Relaxed surfaces of BaPb2Hf2S7 (Cmc21)

Miller indices refer to the conventional cell with roughly a = 25.1 Å, b = 6.9 Å, c = 7.1 Å. A slab's termination, or an adsorbate's site, needn't be the most stable one. Unless it was free, the lattice is the bulk crystal's, which may come from another functional.

A (100) slab (2 Ba, 4 Hf, 4 Pb and 14 S atoms), relaxed in r2SCAN:
24
Lattice="6.9008 0 0 0 7.0636 0 0 0 25.8159" pbc="T T F"
S 1.251 0.034 7.888
S 5.65 3.566 7.888
Pb 1.389 2.85 8.248
Pb 5.512 6.382 8.248
S 3.85 1.255 10.085
S 3.051 4.787 10.085
Hf 5.141 3.377 10.311
Hf 1.76 6.908 10.311
S 0.403 2.056 10.675
S 6.497 5.588 10.675
Ba 5.164 0.265 12.908
S 4.882 3.414 12.908
Ba 1.736 3.797 12.908
S 2.019 6.946 12.908
S 0.403 2.056 15.141
S 6.497 5.588 15.141
Hf 5.141 3.377 15.505
Hf 1.76 6.908 15.505
S 3.85 1.255 15.731
S 3.051 4.787 15.731
Pb 1.389 2.85 17.568
Pb 5.512 6.382 17.568
S 1.251 0.034 17.928
S 5.65 3.566 17.928
